Relaxed surfaces of PbOs2O6 (P-31m)

Miller indices refer to the conventional cell with roughly a = 5.4 Å, c = 5.1 Å. A slab's termination, or an adsorbate's site, needn't be the most stable one. Unless it was free, the lattice is the bulk crystal's, which may come from another functional.

A (0001) slab (24 O, 8 Os and 4 Pb atoms, net moment 0.6 μB), relaxed in r2SCAN with the first 18 atoms held:
36
Lattice="5.3005 0 0 -2.6502 4.5903 0 0 0 33.538" pbc="T T F"
O 3.29 0 12.375
O 1.005 1.741 12.375
O -1.645 2.849 12.375
Os 2.65 1.53 13.416
Os 0 3.06 13.416
O 2.01 0 14.456
O -1.005 1.741 14.456
O 1.645 2.849 14.456
Pb 0 0 15.998
O 3.29 0 17.54
O 1.005 1.741 17.54
O -1.645 2.849 17.54
Os 2.65 1.53 18.581
Os 0 3.06 18.581
O 2.01 0 19.621
O -1.005 1.741 19.621
O 1.645 2.849 19.621
Pb 0 0 21.163
O 3.23 0.009 7.29
O 1.043 1.789 7.29
O 3.678 2.793 7.29
Os 2.65 1.53 8.242
Os 0 3.06 8.238
O 2.056 0.005 9.334
O 4.268 1.778 9.334
O 1.627 2.807 9.334
Pb 0 0 10.794
O 3.327 0 22.797
O 0.987 1.709 22.797
O -1.663 2.881 22.797
Os 2.65 1.53 23.783
Os 0 3.06 23.783
O 1.939 0 24.895
O -0.969 1.679 24.895
O 1.681 2.911 24.895
Pb 0 0 26.031
